Relaxed crystal structures

Sr2Mg5Ag5 (Pmmm), relaxed in r2SCAN:
{"group": "Pmmm", "cell": {"a": 4.605, "b": 6.015, "c": 10.184}, "sites": [["Sr", "1a", 0, 0, 0], ["Sr", "1g", 0, 0.5, 0.5], ["Mg", "1d", 0.5, 0, 0.5], ["Mg", "4v", 0.5, 0.2517, 0.2405], ["Ag", "1f", 0.5, 0.5, 0], ["Ag", "2q", 0, 0, 0.331], ["Ag", "2r", 0, 0.5, 0.1661]]}

La2Ag5Cd5 (Pmmm), relaxed in r2SCAN:
{"group": "Pmmm", "cell": {"a": 4.736, "b": 5.773, "c": 9.89}, "sites": [["La", "1a", 0, 0, 0], ["La", "1g", 0, 0.5, 0.5], ["Ag", "1d", 0.5, 0, 0.5], ["Ag", "2q", 0, 0, 0.3366], ["Ag", "2r", 0, 0.5, 0.1664], ["Cd", "1f", 0.5, 0.5, 0], ["Cd", "4v", 0.5, 0.2498, 0.2548]]}

Ac2Ag5Zn5 (Pmmm), relaxed in r2SCAN:
{"group": "Pmmm", "cell": {"a": 4.489, "b": 5.531, "c": 9.895}, "sites": [["Ac", "1a", 0, 0, 0], ["Ac", "1g", 0, 0.5, 0.5], ["Ag", "1d", 0.5, 0, 0.5], ["Ag", "2q", 0, 0, 0.3214], ["Ag", "2r", 0, 0.5, 0.1689], ["Zn", "1f", 0.5, 0.5, 0], ["Zn", "4v", 0.5, 0.2518, 0.2477]]}

Sr2Ag5Zn5 (Pmmm), relaxed in r2SCAN:
{"group": "Pmmm", "cell": {"a": 4.479, "b": 5.455, "c": 9.772}, "sites": [["Sr", "1a", 0, 0, 0], ["Sr", "1g", 0, 0.5, 0.5], ["Ag", "1d", 0.5, 0, 0.5], ["Ag", "2q", 0, 0, 0.3201], ["Ag", "2r", 0, 0.5, 0.1683], ["Zn", "1f", 0.5, 0.5, 0], ["Zn", "4v", 0.5, 0.2501, 0.2461]]}

Sr2Ag5Al5 (Pmmm), relaxed in r2SCAN:
{"group": "Pmmm", "cell": {"a": 4.462, "b": 5.54, "c": 9.887}, "sites": [["Sr", "1a", 0, 0, 0], ["Sr", "1g", 0, 0.5, 0.5], ["Ag", "1d", 0.5, 0, 0.5], ["Ag", "2q", 0, 0, 0.3191], ["Ag", "2r", 0, 0.5, 0.1679], ["Al", "1f", 0.5, 0.5, 0], ["Al", "4v", 0.5, 0.2514, 0.2516]]}

Sr2Zn5Al5 (Pmmm), relaxed in r2SCAN:
{"group": "Pmmm", "cell": {"a": 4.212, "b": 5.659, "c": 9.701}, "sites": [["Sr", "1a", 0, 0, 0], ["Sr", "1g", 0, 0.5, 0.5], ["Zn", "1d", 0.5, 0, 0.5], ["Zn", "2q", 0, 0, 0.3404], ["Zn", "2r", 0, 0.5, 0.1682], ["Al", "1f", 0.5, 0.5, 0], ["Al", "4v", 0.5, 0.2486, 0.2522]]}

Sr2Ag5Ga5 (Pmmm), relaxed in r2SCAN:
{"group": "Pmmm", "cell": {"a": 4.477, "b": 5.525, "c": 9.847}, "sites": [["Sr", "1a", 0, 0, 0], ["Sr", "1g", 0, 0.5, 0.5], ["Ag", "1d", 0.5, 0, 0.5], ["Ag", "2q", 0, 0, 0.3206], ["Ag", "2r", 0, 0.5, 0.1656], ["Ga", "1f", 0.5, 0.5, 0], ["Ga", "4v", 0.5, 0.2522, 0.2527]]}
